Relaxed structures from a DFT study of these cases:
- MoO2Cl2 adsorbed on a full inhibitor layer of ethanethiol (bound by EtSH → C2H5S* + ½ H2; 5.9 per nm²) on bare Mo(110)
- the reaction MoO2Cl2 → MoO2Cl2* (between the inhibitors) at a full inhibitor layer of ethanethiol (bound by EtSH → C2H5S* + ½ H2; 5.9 per nm²) on bare Mo(110)
- the reaction MoO2Cl2 → MoO2Cl* + Cl* at a full inhibitor layer of ethanethiol (bound by EtSH → C2H5S* + ½ H2; 5.9 per nm²) on bare Mo(110)
- the reaction [C2H5S]* + MoO2Cl2 → Cl* + [C2H5S]MoO2Cl* at a full inhibitor layer of ethanethiol (bound by EtSH → C2H5S* + ½ H2; 5.9 per nm²) on bare Mo(110)
- MoO2Cl2 adsorbed on a full inhibitor layer of ethanethiol (bound by EtSH → C2H5S* + ½ H2; 5.9 per nm²), less one molecule per cell, on bare Mo(110)
- the reaction MoO2Cl2 → MoO2Cl* + Cl* at a full inhibitor layer of ethanethiol (bound by EtSH → C2H5S* + ½ H2; 5.9 per nm²), less one molecule per cell, on bare Mo(110)
- the reaction MoO2Cl2 → MoO2Cl2* (between the inhibitors) at a full inhibitor layer of ethanethiol (bound by EtSH → C2H5S* + ½ H2; 5.9 per nm²), less one molecule per cell, on bare Mo(110)

They can include metastable forms and reference structures, such as a clean host or a free molecule. Learned potentials proposed many of the starting structures, and made any amorphous part.

A slab (C18Cl2H45Mo89O2S9), relaxed in r2SCAN+rVV10 with the first 44 atoms held:
165
Lattice="12.9631 0 0 -6.1003 11.8623 0 0 0 30" pbc="T T F"
Mo 6.482 0 6
Mo 9.15 0.539 6
Mo 11.819 1.078 6
Mo 1.525 1.618 6
Mo 4.194 2.157 6
Mo 6.863 2.696 6
Mo 9.532 3.235 6
Mo -0.762 3.774 6
Mo 1.906 4.314 6
Mo 4.575 4.853 6
Mo 7.244 5.392 6
Mo -3.05 5.931 6
Mo -0.381 6.47 6
Mo 2.288 7.01 6
Mo 4.957 7.549 6
Mo 7.625 8.088 6
Mo -2.669 8.627 6
Mo 0 9.166 6
Mo 2.669 9.706 6
Mo 5.338 10.245 6
Mo -4.957 10.784 6
Mo -2.288 11.323 6
Mo 0 0 8.223
Mo 2.669 0.539 8.223
Mo 5.338 1.078 8.223
Mo 8.007 1.618 8.223
Mo 10.676 2.157 8.223
Mo 0.381 2.696 8.223
Mo 3.05 3.235 8.223
Mo 5.719 3.774 8.223
Mo 8.388 4.314 8.223
Mo -1.906 4.853 8.223
Mo 0.763 5.392 8.223
Mo 3.431 5.931 8.223
Mo 6.1 6.47 8.223
Mo 8.769 7.01 8.223
Mo -1.525 7.549 8.223
Mo 1.144 8.088 8.223
Mo 3.813 8.627 8.223
Mo 6.482 9.166 8.223
Mo -3.813 9.706 8.223
Mo -1.144 10.245 8.223
Mo 1.525 10.784 8.223
Mo 4.194 11.323 8.223
Mo 6.487 0.004 10.44
Mo 9.137 0.549 10.435
Mo 11.84 1.057 10.424
Mo 1.52 1.616 10.443
Mo 4.178 2.169 10.433
Mo 9.522 3.221 10.45
Mo -0.782 3.786 10.418
Mo 7.226 5.403 10.441
Mo -0.381 6.456 10.446
Mo 7.643 8.077 10.419
Mo 2.692 9.689 10.417
Mo -2.264 11.303 10.424
Mo 6.896 2.697 10.466
Mo 1.941 4.314 10.471
Mo 4.569 4.841 10.453
Mo 9.909 5.932 10.511
Mo 2.278 7.026 10.459
Mo 4.934 7.541 10.486
Mo -2.667 8.647 10.455
Mo -0.024 9.153 10.493
Mo 5.352 10.252 10.452
Mo -4.963 10.786 10.456
Mo 2.679 0.517 12.541
Mo 1.553 10.765 12.55
Mo 5.287 1.1 12.555
Mo 10.663 2.157 12.569
Mo 0.313 2.705 12.554
Mo 5.654 3.768 12.577
Mo 0.71 5.388 12.57
Mo 6.121 6.513 12.601
Mo 8.763 7.03 12.615
Mo 1.193 8.116 12.609
Mo 6.515 9.179 12.591
Mo -3.807 9.694 12.607
Mo 4.189 11.337 12.563
Mo 2.958 3.171 12.749
Mo -1.947 4.815 12.651
Mo 3.852 8.663 12.678
Mo -1.093 10.277 12.727
Mo 0.02 0.014 12.752
Mo 7.939 1.572 12.754
Mo 8.334 4.333 12.781
Mo 3.429 5.937 12.804
Mo -1.516 7.56 12.799
S 6.568 0.063 14.34
S 1.475 1.568 14.329
S 9.293 2.818 14.392
S 4.261 4.338 14.423
S -0.701 5.931 14.407
S 5.562 10.482 14.381
S 7.617 5.941 14.494
S 2.712 7.538 14.509
S -2.302 9.1 14.512
H 2.812 10.907 15.617
H 3.531 0.315 15.89
H 9.502 5.92 15.933
H 7.774 9.43 15.914
H 11.371 1.755 16.035
H 1.215 4.537 16.024
H 4.513 7.232 16.022
H 8.657 7.465 16.007
H -0.485 8.9 16.037
C 7.096 0.062 16.13
H 6.253 3.073 16.087
C 8.523 6.386 16.051
C 3.577 7.779 16.141
C 1.769 1.494 16.168
C 9.575 2.917 16.22
H -0.291 3.652 16.211
C -0.51 5.795 16.242
H 3.801 8.843 16.194
C -1.466 9.36 16.165
H 1.531 9.842 16.188
H -1.341 10.438 16.243
C 5.982 10.569 16.203
H -4.011 11.228 16.209
H 7.513 1.052 16.303
H 4.794 2.114 16.316
C 4.468 4.251 16.258
C 1.996 10.817 16.342
H 6.452 11.541 16.345
H 2.269 2.43 16.417
H 10.039 3.892 16.381
H 6.388 8.466 16.402
C 2.611 0.284 16.481
H 9.966 0.823 16.549
H 4.97 5.179 16.536
H 0.79 1.483 16.649
C 5.295 3.036 16.614
C 0.258 4.531 16.553
H 0.024 6.694 16.554
C 6.891 9.421 16.557
C 10.471 1.781 16.656
H 8.601 2.902 16.712
H 3.473 4.242 16.705
H -1.505 5.803 16.688
H 0.092 11.821 16.735
H 5.038 10.555 16.75
H 2.461 6.272 17.222
H 7.647 4.869 17.333
C 7.801 5.948 17.306
C 2.756 7.317 17.324
H -2.354 7.737 17.296
H 6.826 6.432 17.387
H 1.858 7.925 17.448
C -2.221 8.816 17.355
H 2.394 10.85 17.359
H 2.883 0.254 17.538
H -3.203 9.281 17.45
H 0.438 4.442 17.628
H 7.211 9.486 17.602
H 10.756 1.902 17.704
H 5.478 2.991 17.69
H 8.382 6.229 18.189
H 3.339 7.416 18.243
H -1.65 9.042 18.258
O 4.779 0.314 18.948
O 0.584 10.086 19.08
Cl 7.909 1.303 19.295
Mo 0.126 11.623 19.657
Cl -0.033 11.619 21.933

A slab (C18Cl2H45Mo89O2S9), relaxed in r2SCAN+rVV10 with the first 44 atoms held:
165
Lattice="12.9631 0 0 -6.1003 11.8623 0 0 0 30" pbc="T T F"
Mo 6.482 0 6
Mo 9.15 0.539 6
Mo 11.819 1.078 6
Mo 1.525 1.618 6
Mo 4.194 2.157 6
Mo 6.863 2.696 6
Mo 9.532 3.235 6
Mo -0.762 3.774 6
Mo 1.906 4.314 6
Mo 4.575 4.853 6
Mo 7.244 5.392 6
Mo -3.05 5.931 6
Mo -0.381 6.47 6
Mo 2.288 7.01 6
Mo 4.957 7.549 6
Mo 7.625 8.088 6
Mo -2.669 8.627 6
Mo 0 9.166 6
Mo 2.669 9.706 6
Mo 5.338 10.245 6
Mo -4.957 10.784 6
Mo -2.288 11.323 6
Mo 0 0 8.223
Mo 2.669 0.539 8.223
Mo 5.338 1.078 8.223
Mo 8.007 1.618 8.223
Mo 10.676 2.157 8.223
Mo 0.381 2.696 8.223
Mo 3.05 3.235 8.223
Mo 5.719 3.774 8.223
Mo 8.388 4.314 8.223
Mo -1.906 4.853 8.223
Mo 0.763 5.392 8.223
Mo 3.431 5.931 8.223
Mo 6.1 6.47 8.223
Mo 8.769 7.01 8.223
Mo -1.525 7.549 8.223
Mo 1.144 8.088 8.223
Mo 3.813 8.627 8.223
Mo 6.482 9.166 8.223
Mo -3.813 9.706 8.223
Mo -1.144 10.245 8.223
Mo 1.525 10.784 8.223
Mo 4.194 11.323 8.223
Mo 6.486 0.002 10.439
Mo 9.135 0.551 10.434
Mo 11.84 1.058 10.425
Mo 1.518 1.615 10.444
Mo 4.176 2.168 10.432
Mo -0.784 3.785 10.418
Mo 7.225 5.403 10.443
Mo -0.38 6.457 10.447
Mo 7.643 8.078 10.416
Mo 2.693 9.687 10.418
Mo 5.351 10.252 10.45
Mo -2.265 11.303 10.426
Mo 6.893 2.698 10.468
Mo 9.52 3.22 10.451
Mo 1.938 4.314 10.471
Mo 4.567 4.839 10.456
Mo 9.909 5.934 10.506
Mo 2.281 7.026 10.462
Mo 4.933 7.542 10.49
Mo -2.666 8.647 10.457
Mo -0.025 9.153 10.494
Mo -4.963 10.787 10.455
Mo 2.679 0.517 12.542
Mo 1.553 10.762 12.547
Mo 5.285 1.099 12.555
Mo 10.663 2.161 12.574
Mo 0.312 2.703 12.556
Mo 5.652 3.768 12.579
Mo -1.944 4.822 12.647
Mo 0.713 5.383 12.573
Mo 6.123 6.512 12.597
Mo 8.769 7.029 12.612
Mo 1.2 8.119 12.61
Mo 6.525 9.181 12.585
Mo -3.806 9.692 12.61
Mo 4.187 11.344 12.555
Mo 2.96 3.171 12.748
Mo 3.87 8.671 12.702
Mo -1.092 10.278 12.733
Mo 0.015 0.008 12.756
Mo 7.938 1.568 12.751
Mo 8.338 4.33 12.78
Mo 3.422 5.939 12.808
Mo -1.509 7.557 12.801
S 6.554 0.047 14.335
S 1.463 1.553 14.331
S 9.278 2.81 14.396
S 4.252 4.333 14.424
S -0.705 5.924 14.412
S 5.522 10.45 14.37
S 7.613 5.948 14.475
S 2.707 7.536 14.505
S -2.306 9.092 14.51
H 2.751 10.831 15.641
H 7.691 9.352 15.938
H 3.413 0.216 16.032
H 9.419 5.848 16.001
C 7.062 0.051 16.126
H 11.319 1.688 16.054
H 6.16 2.989 16.132
H 1.118 4.456 16.073
C 8.444 6.329 16.086
H 4.458 7.161 16.057
H 8.597 7.407 16.082
H -0.519 8.854 16.057
C 1.665 1.442 16.179
H 4.683 2.037 16.232
C 9.538 2.875 16.229
H -0.416 3.613 16.198
C -0.576 5.761 16.248
C 3.525 7.714 16.167
C -1.49 9.339 16.174
H 1.441 9.816 16.235
C 5.912 10.519 16.199
H -4.184 11.168 16.153
H 7.513 1.029 16.283
C 4.377 4.176 16.261
H 3.755 8.774 16.263
H -1.34 10.414 16.255
H 10.021 3.836 16.413
H 6.279 8.406 16.38
C 1.93 10.782 16.365
H 6.401 11.48 16.354
C 2.435 0.193 16.518
H 9.888 0.766 16.506
H 2.189 2.35 16.475
H 0.661 1.465 16.605
C 5.175 2.938 16.602
C 0.145 4.472 16.569
H 4.873 5.087 16.602
H -0.029 6.641 16.589
C 6.794 9.35 16.561
C 10.405 1.713 16.655
H 8.559 2.872 16.709
H 3.362 4.159 16.659
H -1.585 5.794 16.659
H 4.959 10.521 16.731
H 0.056 11.852 16.729
H 2.372 6.182 17.172
H 7.46 4.79 17.255
C 7.656 5.863 17.29
C 2.669 7.222 17.312
H -2.418 7.735 17.299
H 6.698 6.381 17.356
H 1.77 7.83 17.424
C -2.276 8.814 17.351
H -3.254 9.291 17.421
H 2.329 10.833 17.382
H 2.597 0.11 17.595
H 0.287 4.366 17.649
H 7.089 9.396 17.614
H 10.666 1.799 17.712
H 5.299 2.84 17.683
H 8.21 6.075 18.209
H 3.223 7.293 18.252
H -1.728 9.041 18.269
O 4.807 0.105 18.676
Cl 7.817 1.315 19.296
Cl 0.866 9.695 19.662
Mo -0.057 11.8 19.846
O 5.518 0.238 21.424

A slab (C18Cl2H45Mo89O2S9, net moment 0.8 μB), relaxed in r2SCAN+rVV10 with the first 44 atoms held:
165
Lattice="12.9631 0 0 -6.1003 11.8623 0 0 0 30" pbc="T T F"
Mo 6.482 0 6
Mo 9.15 0.539 6
Mo 11.819 1.078 6
Mo 1.525 1.618 6
Mo 4.194 2.157 6
Mo 6.863 2.696 6
Mo 9.532 3.235 6
Mo -0.762 3.774 6
Mo 1.906 4.314 6
Mo 4.575 4.853 6
Mo 7.244 5.392 6
Mo -3.05 5.931 6
Mo -0.381 6.47 6
Mo 2.288 7.01 6
Mo 4.957 7.549 6
Mo 7.625 8.088 6
Mo -2.669 8.627 6
Mo 0 9.166 6
Mo 2.669 9.706 6
Mo 5.338 10.245 6
Mo -4.957 10.784 6
Mo -2.288 11.323 6
Mo 0 0 8.223
Mo 2.669 0.539 8.223
Mo 5.338 1.078 8.223
Mo 8.007 1.618 8.223
Mo 10.676 2.157 8.223
Mo 0.381 2.696 8.223
Mo 3.05 3.235 8.223
Mo 5.719 3.774 8.223
Mo 8.388 4.314 8.223
Mo -1.906 4.853 8.223
Mo 0.763 5.392 8.223
Mo 3.431 5.931 8.223
Mo 6.1 6.47 8.223
Mo 8.769 7.01 8.223
Mo -1.525 7.549 8.223
Mo 1.144 8.088 8.223
Mo 3.813 8.627 8.223
Mo 6.482 9.166 8.223
Mo -3.813 9.706 8.223
Mo -1.144 10.245 8.223
Mo 1.525 10.784 8.223
Mo 4.194 11.323 8.223
Mo 6.487 0.003 10.439
Mo 9.137 0.55 10.434
Mo 11.84 1.057 10.425
Mo 1.519 1.616 10.443
Mo 4.177 2.169 10.431
Mo 9.521 3.219 10.45
Mo -0.783 3.785 10.418
Mo 7.225 5.403 10.441
Mo -0.38 6.456 10.446
Mo 7.643 8.078 10.419
Mo 2.693 9.688 10.417
Mo -2.265 11.302 10.424
Mo 6.895 2.698 10.466
Mo 1.939 4.314 10.471
Mo 4.569 4.84 10.454
Mo 9.908 5.932 10.51
Mo 2.279 7.025 10.46
Mo 4.934 7.542 10.488
Mo -2.667 8.647 10.456
Mo -0.024 9.153 10.492
Mo 5.352 10.252 10.453
Mo -4.963 10.786 10.456
Mo 2.679 0.517 12.541
Mo 1.555 10.763 12.547
Mo 5.285 1.101 12.552
Mo 10.662 2.159 12.573
Mo 0.31 2.705 12.555
Mo 5.653 3.767 12.577
Mo -1.947 4.818 12.649
Mo 0.71 5.385 12.571
Mo 6.121 6.512 12.601
Mo 8.765 7.029 12.613
Mo 1.198 8.118 12.61
Mo 6.519 9.18 12.591
Mo -3.805 9.692 12.612
Mo 4.19 11.339 12.56
Mo 2.957 3.171 12.749
Mo 3.859 8.665 12.689
Mo -1.09 10.279 12.728
Mo 0.019 0.012 12.755
Mo 7.939 1.57 12.751
Mo 8.337 4.332 12.782
Mo 3.429 5.94 12.805
Mo -1.512 7.558 12.799
S 6.56 0.059 14.332
S 1.473 1.567 14.33
S 9.283 2.814 14.396
S 4.255 4.336 14.421
S -0.704 5.928 14.409
S 5.546 10.474 14.379
S 7.612 5.946 14.483
S 2.705 7.536 14.507
S -2.297 9.1 14.509
H 2.788 10.892 15.626
H 3.473 0.246 15.906
H 1.178 4.508 16.047
H 9.455 5.914 15.971
H 4.475 7.207 16.047
H 8.603 7.455 16.039
H 7.7 9.395 15.982
C 7.072 0.054 16.122
H 11.349 1.746 16.061
H 6.207 3.037 16.106
C 8.472 6.375 16.069
H -0.507 8.881 16.06
C 1.739 1.466 16.171
C 9.55 2.908 16.225
H -0.339 3.638 16.214
C -0.537 5.783 16.244
C 3.541 7.762 16.156
H 3.772 8.824 16.215
C -1.488 9.343 16.176
H 1.495 9.832 16.185
C 5.916 10.561 16.211
H -4.099 11.193 16.185
H 7.493 1.041 16.301
H 4.735 2.087 16.297
C 4.429 4.227 16.258
H -1.359 10.42 16.266
C 1.964 10.803 16.342
H 2.261 2.384 16.441
H 10.015 3.881 16.391
H 6.289 8.455 16.446
H 6.397 11.527 16.361
C 2.543 0.23 16.48
H 9.933 0.812 16.546
H 0.752 1.477 16.636
C 5.239 3.001 16.614
C 0.215 4.512 16.563
H 4.933 5.149 16.555
H -0.001 6.677 16.565
C 6.8 9.404 16.602
C 10.439 1.769 16.667
H 8.573 2.892 16.711
H 3.425 4.222 16.685
H -1.539 5.8 16.674
H 4.957 10.565 16.731
H 0.063 11.818 16.72
H 2.397 6.262 17.218
H 7.556 4.841 17.302
C 7.72 5.919 17.299
C 2.703 7.303 17.327
H -2.408 7.717 17.276
C -2.265 8.794 17.348
H 6.749 6.412 17.372
H -3.243 9.268 17.437
H 2.348 10.837 17.364
H 2.799 0.183 17.54
H 1.813 7.923 17.452
H 0.38 4.421 17.64
H 10.704 1.883 17.721
H 5.4 2.941 17.693
H 7.093 9.478 17.654
H 8.286 6.176 18.199
H 3.283 7.389 18.251
H -1.701 9.006 18.26
O 4.702 0.392 18.877
O 0.48 10.093 19.002
Cl 7.866 1.307 19.247
Mo 0.038 11.643 19.579
Cl -0.063 11.683 21.869

A slab (C18Cl2H45Mo89O2S9), relaxed in r2SCAN+rVV10 with the first 44 atoms held:
165
Lattice="12.9631 0 0 -6.1003 11.8623 0 0 0 30" pbc="T T F"
Mo 6.482 0 6
Mo 9.15 0.539 6
Mo 11.819 1.078 6
Mo 1.525 1.618 6
Mo 4.194 2.157 6
Mo 6.863 2.696 6
Mo 9.532 3.235 6
Mo -0.762 3.774 6
Mo 1.906 4.314 6
Mo 4.575 4.853 6
Mo 7.244 5.392 6
Mo -3.05 5.931 6
Mo -0.381 6.47 6
Mo 2.288 7.01 6
Mo 4.957 7.549 6
Mo 7.625 8.088 6
Mo -2.669 8.627 6
Mo 0 9.166 6
Mo 2.669 9.706 6
Mo 5.338 10.245 6
Mo -4.957 10.784 6
Mo -2.288 11.323 6
Mo 0 0 8.223
Mo 2.669 0.539 8.223
Mo 5.338 1.078 8.223
Mo 8.007 1.618 8.223
Mo 10.676 2.157 8.223
Mo 0.381 2.696 8.223
Mo 3.05 3.235 8.223
Mo 5.719 3.774 8.223
Mo 8.388 4.314 8.223
Mo -1.906 4.853 8.223
Mo 0.763 5.392 8.223
Mo 3.431 5.931 8.223
Mo 6.1 6.47 8.223
Mo 8.769 7.01 8.223
Mo -1.525 7.549 8.223
Mo 1.144 8.088 8.223
Mo 3.813 8.627 8.223
Mo 6.482 9.166 8.223
Mo -3.813 9.706 8.223
Mo -1.144 10.245 8.223
Mo 1.525 10.784 8.223
Mo 4.194 11.323 8.223
Mo 6.503 0.009 10.442
Mo 9.125 0.555 10.417
Mo 11.854 1.055 10.428
Mo 6.874 2.693 10.445
Mo 9.547 3.24 10.435
Mo 1.909 4.309 10.433
Mo 4.571 4.884 10.441
Mo 7.267 5.427 10.425
Mo 7.628 8.062 10.427
Mo -2.685 8.66 10.413
Mo -0.026 9.175 10.443
Mo 2.662 9.67 10.449
Mo 5.315 10.211 10.433
Mo 4.206 2.148 10.459
Mo -0.737 3.786 10.488
Mo -3.008 5.937 10.464
Mo -0.403 6.483 10.473
Mo 2.27 7.03 10.463
Mo 4.94 7.538 10.466
Mo -4.976 10.782 10.45
Mo -2.276 11.34 10.458
Mo 1.534 1.613 10.56
Mo 10.716 2.112 12.546
Mo 5.785 3.856 12.521
Mo 8.397 4.312 12.542
Mo 4.13 11.323 12.52
Mo 0.871 5.334 12.646
Mo 3.519 5.941 12.608
Mo 8.801 7.058 12.602
Mo 1.196 8.088 12.638
Mo 6.477 9.098 12.555
Mo -3.82 9.692 12.61
Mo -1.133 10.261 12.57
Mo 1.461 10.81 12.583
Mo 2.626 0.505 12.715
Mo 5.355 1.184 12.719
Mo 8.049 1.641 12.712
Mo 3.13 3.275 12.677
Mo -1.947 4.787 12.722
Mo -1.548 7.589 12.676
Mo 6.742 11.704 12.685
Mo 0.393 2.62 12.769
Mo 6.175 6.436 12.803
Mo 3.746 8.657 12.8
O 3.795 1.674 14.002
S 9.692 3.268 14.347
S -0.764 6.113 14.345
S 5.271 10.246 14.335
S 0.988 0.915 14.449
S 7.053 0.306 14.527
S -2.348 9.332 14.543
Cl 1.558 3.946 14.598
S 4.746 5.269 14.628
S 7.803 6.58 14.738
S 2.337 7.853 14.748
Mo 5.189 2.948 14.97
H 7.916 8.914 15.35
H -2.192 11.528 15.519
H -0.692 10.639 15.703
O 6.674 3.063 15.772
H 0.893 9.465 15.776
C -1.77 10.573 15.83
C 7.595 8.016 15.883
H 2.573 9.96 15.858
H 8.92 0.043 15.992
H -1.613 3.492 15.995
H 4.701 7.189 15.989
C 1.899 9.124 16.018
C 8.005 0.628 16.1
H 8.239 1.685 16.058
C 10.302 3.214 16.109
C -0.805 6.551 16.14
H 6.528 8.094 16.083
C 5.65 10.749 16.096
H 5.503 11.828 16.064
C 1.443 0.732 16.228
H 2.482 1.058 16.244
H -0.429 7.575 16.156
H 6.711 10.537 16.174
C 4.623 6.138 16.269
H 10.258 2.161 16.393
H -1.869 6.572 16.376
H -4.699 11.526 16.438
H 3.6 5.946 16.595
H 9.496 5.13 16.661
H 1.043 5.634 16.798
H 0.738 2.632 16.93
Cl 3.744 2.928 16.93
H 6.631 5.602 16.864
C 9.529 4.111 17.046
H -0.378 4.611 17.01
H -3.51 7.815 16.954
C -0.017 5.637 17.051
H 4.868 9.013 17.132
H -0.422 1.318 17.204
C 0.636 1.578 17.186
H 8.498 3.774 17.152
C 8.384 7.807 17.16
C 4.894 10.098 17.227
C 7.206 0.318 17.345
C 5.64 5.706 17.301
C -2.132 10.216 17.251
H 3.871 10.459 17.31
H 6.321 0.956 17.394
C 1.983 8.56 17.425
H -3.209 10.144 17.393
H 0.788 11.14 17.389
H 8.132 6.863 17.641
H 1.202 7.823 17.603
H 2.939 8.07 17.608
H -1.686 9.268 17.56
H 5.364 4.751 17.742
H 8.174 8.609 17.875
H -1.759 11 17.918
H 10.006 4.12 18.031
H -0.126 5.983 18.083
H 5.685 6.458 18.097
H 7.813 0.525 18.232
H 1.042 1.448 18.192
H 1.867 9.353 18.169
H 5.402 10.333 18.167

A slab (C18Cl2H45Mo89O2S9), relaxed in r2SCAN+rVV10 with the first 44 atoms held:
165
Lattice="12.9631 0 0 -6.1003 11.8623 0 0 0 30" pbc="T T F"
Mo 6.482 0 6
Mo 9.15 0.539 6
Mo 11.819 1.078 6
Mo 1.525 1.618 6
Mo 4.194 2.157 6
Mo 6.863 2.696 6
Mo 9.532 3.235 6
Mo -0.762 3.774 6
Mo 1.906 4.314 6
Mo 4.575 4.853 6
Mo 7.244 5.392 6
Mo -3.05 5.931 6
Mo -0.381 6.47 6
Mo 2.288 7.01 6
Mo 4.957 7.549 6
Mo 7.625 8.088 6
Mo -2.669 8.627 6
Mo 0 9.166 6
Mo 2.669 9.706 6
Mo 5.338 10.245 6
Mo -4.957 10.784 6
Mo -2.288 11.323 6
Mo 0 0 8.223
Mo 2.669 0.539 8.223
Mo 5.338 1.078 8.223
Mo 8.007 1.618 8.223
Mo 10.676 2.157 8.223
Mo 0.381 2.696 8.223
Mo 3.05 3.235 8.223
Mo 5.719 3.774 8.223
Mo 8.388 4.314 8.223
Mo -1.906 4.853 8.223
Mo 0.763 5.392 8.223
Mo 3.431 5.931 8.223
Mo 6.1 6.47 8.223
Mo 8.769 7.01 8.223
Mo -1.525 7.549 8.223
Mo 1.144 8.088 8.223
Mo 3.813 8.627 8.223
Mo 6.482 9.166 8.223
Mo -3.813 9.706 8.223
Mo -1.144 10.245 8.223
Mo 1.525 10.784 8.223
Mo 4.194 11.323 8.223
Mo 6.474 0.01 10.435
Mo 9.142 0.498 10.436
Mo 4.178 2.17 10.435
Mo 6.882 2.684 10.429
Mo 9.51 3.233 10.448
Mo -0.385 6.455 10.435
Mo 2.264 7.024 10.412
Mo 2.68 9.683 10.396
Mo -4.948 10.777 10.433
Mo -2.285 11.316 10.438
Mo 11.825 1.095 10.459
Mo 1.533 1.626 10.49
Mo -0.763 3.777 10.466
Mo 1.93 4.311 10.49
Mo 4.592 4.861 10.458
Mo 7.25 5.422 10.48
Mo -3.029 5.954 10.471
Mo 4.946 7.548 10.478
Mo 7.612 8.066 10.48
Mo -2.682 8.634 10.466
Mo -0.052 9.157 10.458
Mo 5.36 10.235 10.458
Mo 5.318 1.078 12.534
Mo 10.658 2.103 12.519
Mo 1.473 10.717 12.506
Mo 2.649 0.571 12.599
Mo 5.76 3.721 12.551
Mo 8.435 4.306 12.599
Mo 0.795 5.427 12.564
Mo 1.151 8.108 12.591
Mo 3.815 8.685 12.585
Mo -3.828 9.728 12.569
Mo 4.107 11.281 12.639
Mo 12.932 0.017 12.667
Mo 3.103 3.297 12.738
Mo -1.876 4.76 12.724
Mo 3.388 6.022 12.716
Mo 6.138 6.484 12.725
Mo 8.751 6.994 12.7
Mo -1.502 7.519 12.748
Mo 6.424 9.203 12.682
Mo -1.147 10.266 12.718
Mo 7.955 1.602 12.847
Mo 0.427 2.686 12.799
O 9.665 0.944 13.937
O -1.272 3.038 14.012
S 0.394 11.786 14.34
S 4.502 4.728 14.368
S -0.649 5.962 14.43
S 2.158 1.971 14.492
S 2.589 7.657 14.511
S -2.363 9.021 14.456
Mo 11.536 1.051 14.739
S 7.728 3.225 14.688
S 7.552 6.387 14.751
S 6.462 10.676 14.761
H 3.232 9.753 15.489
H 9.954 2.835 15.564
H 9.404 4.501 15.744
H -4.343 10.177 15.703
H 1.318 0.006 15.845
H 4.031 2.452 15.806
H 8.388 8.338 15.844
H 4.458 8.529 15.775
C 3.385 8.724 15.819
C 9.121 3.458 15.886
H -0.51 8.939 15.933
H 4.835 6.359 16.032
H 6.64 8.205 16.043
C -5.14 10.857 15.998
H 8.058 0.218 16.068
C 2.991 2.35 16.114
H -1.189 4.416 16.133
C 4.42 5.356 16.129
C 7.58 7.654 16.083
C -1.505 9.367 16.08
H -1.425 10.452 16.099
C 0.92 11.749 16.113
C -1.062 5.498 16.167
H 3.353 5.437 16.339
H 2.586 3.321 16.4
H -2.019 5.977 16.378
H 0.918 10.694 16.391
Cl 10.301 0.05 16.641
Cl -0.287 2.113 16.613
H 6.14 1.768 16.666
H 6.205 4.376 16.807
H 0.978 5.423 16.832
H 3.153 0.343 16.908
C 6.182 0.74 17.028
H 5.168 0.361 17.124
C 5.184 4.544 17.145
C 0.036 5.892 17.127
C 2.847 1.34 17.229
H 0.188 6.971 17.161
C 2.804 8.488 17.195
H 1.729 8.683 17.207
C 8.78 3.161 17.328
H -2.33 7.76 17.282
C -2.2 8.84 17.312
H 4.724 3.581 17.35
H 8.694 6.353 17.408
C 7.805 6.989 17.428
H -3.179 9.297 17.448
C 7.334 10.664 17.42
H 8.5 2.118 17.464
H 2.965 7.466 17.544
H 1.827 1.293 17.602
H 6.834 9.706 17.562
H 7.983 3.803 17.707
H 6.962 6.361 17.71
H 6.633 11.451 17.692
H 9.675 3.328 17.935
H 3.278 9.179 17.896
H 6.632 0.75 18.025
H 3.502 1.638 18.054
H 5.215 5.097 18.089
H -0.213 5.541 18.131
H -4.78 10.71 18.108
H 7.945 7.74 18.209
H -1.597 9.079 18.194
